Relaxed structures: AlSb/AlAs0.3125Sb0.6875 on AlSb(001)

Each layer is strained to the substrate's lattice, and an alloy is one quasirandom cell.

Bulk AlAs0.3125Sb0.6875, strained in its (001) plane (16 Al, 5 As and 11 Sb atoms), relaxed in r2SCAN+rVV10:
32
Lattice="8.7186 0 0 0 8.7186 0 0 0 11.6921" pbc="T T T"
Al 0.006 4.372 0.762
Al 4.353 4.357 0.792
Al 0.125 8.703 0.827
Al 4.228 0.002 0.853
Sb 2.162 4.37 2.294
Sb 6.558 4.377 2.287
As 2.158 8.698 2.293
Sb 6.554 8.704 2.27
Al 2.08 2.074 3.672
Al 2.167 6.632 3.743
Al 6.658 2.186 3.775
Al 6.547 6.534 3.843
As 0.045 2.178 5.129
Sb 4.334 2.178 5.115
As 0.033 6.543 5.114
As 4.323 6.536 5.1
Al 0.014 8.711 6.41
Al 0.11 4.373 6.465
Al 4.242 4.465 6.534
Al 4.353 8.606 6.482
As 2.161 4.383 7.93
Sb 6.55 4.379 7.942
Sb 6.558 8.701 7.948
Sb 2.165 8.705 7.963
Al 2.18 2.296 9.351
Al 2.163 6.43 9.376
Al 6.535 2.171 9.467
Al 6.551 6.55 9.497
Sb 0.038 2.176 10.955
Sb 4.318 2.177 10.96
Sb 0.04 6.544 10.96
Sb 4.317 6.542 10.966

A superlattice of the two layers (48 Al, 9 As and 39 Sb atoms), relaxed in r2SCAN:
96
Lattice="8.7186 0 0 0 8.7186 0 0 0 36.0331" pbc="T T T"
Al 0.025 4.372 0.645
Al 4.337 4.479 0.722
Al 0.003 8.707 0.695
Al 4.358 8.607 0.78
Sb 6.56 4.383 2.212
Sb 2.16 4.384 2.256
Sb 2.158 8.697 2.277
Sb 6.563 8.696 2.271
Al 2.179 2.185 3.785
Al 6.54 2.193 3.768
Al 2.152 6.536 3.832
Al 6.568 6.526 3.815
Sb 4.364 2.185 5.33
Sb 8.715 2.186 5.334
Sb 4.364 6.534 5.34
Sb 8.715 6.534 5.393
Al 4.362 0.002 6.885
Al 8.717 0.013 6.903
Al 0 4.346 6.911
Al 4.361 4.357 6.892
Sb 2.184 0.004 8.447
Sb 6.535 0.004 8.446
Sb 2.185 4.355 8.447
Sb 6.535 4.355 8.447
Al 2.182 2.183 10
Al 6.538 2.181 9.996
Al 2.18 6.535 9.995
Al 6.539 6.538 9.991
Sb 4.363 2.186 11.543
Sb 8.716 2.185 11.546
Sb 4.363 6.532 11.544
Sb 8.715 6.532 11.545
Al 0 0 13.083
Al 4.36 0.003 13.076
Al 4.371 4.356 13.103
Al 8.707 4.358 13.109
Sb 2.185 0.004 14.619
Sb 6.534 0.004 14.624
Sb 2.184 4.354 14.636
Sb 6.534 4.354 14.687
Al 6.536 2.146 16.219
Al 2.18 2.172 16.181
Al 2.195 6.545 16.16
Al 6.525 6.571 16.199
Sb 0.018 2.145 17.748
Sb 0.019 6.573 17.691
Sb 4.339 2.145 17.757
Sb 4.34 6.569 17.753
Al 0.006 4.387 19.196
Al 4.354 4.357 19.248
Al 0.101 8.687 19.323
Al 4.25 8.716 19.367
Sb 2.156 4.373 20.751
Sb 6.564 4.381 20.751
As 2.152 8.692 20.778
Sb 6.558 8.698 20.796
Al 2.076 2.08 22.153
Al 2.165 6.624 22.233
Al 6.663 2.199 22.268
Al 6.548 6.521 22.345
As 0.048 2.182 23.629
Sb 4.332 2.183 23.606
As 0.036 6.536 23.62
As 4.32 6.53 23.604
Al 0.015 8.711 24.919
Al 0.111 4.372 24.982
Al 4.241 4.462 25.044
Al 4.35 8.608 24.984
As 2.162 4.381 26.448
Sb 6.548 4.377 26.463
Sb 2.167 8.706 26.479
Sb 6.556 8.701 26.464
Al 2.179 2.3 27.877
Al 2.165 6.427 27.9
Al 6.535 2.17 27.994
Al 6.551 6.55 28.023
Sb 0.04 2.182 29.489
Sb 4.315 2.183 29.494
Sb 0.043 6.538 29.494
Sb 4.315 6.537 29.5
Al 0.005 4.373 31.009
Al 4.353 4.357 31.037
Al 0.134 8.704 31.049
Al 4.218 0.002 31.073
Sb 6.556 4.376 32.547
As 2.158 8.702 32.536
Sb 6.552 8.706 32.469
Sb 2.162 4.369 32.555
Al 2.079 2.069 33.94
Al 6.654 2.156 34.009
Al 2.169 6.64 34.005
Al 6.545 6.568 34.073
As 0.025 2.15 35.384
Sb 4.347 2.155 35.384
As 0.016 6.569 35.369
As 4.341 6.573 35.361
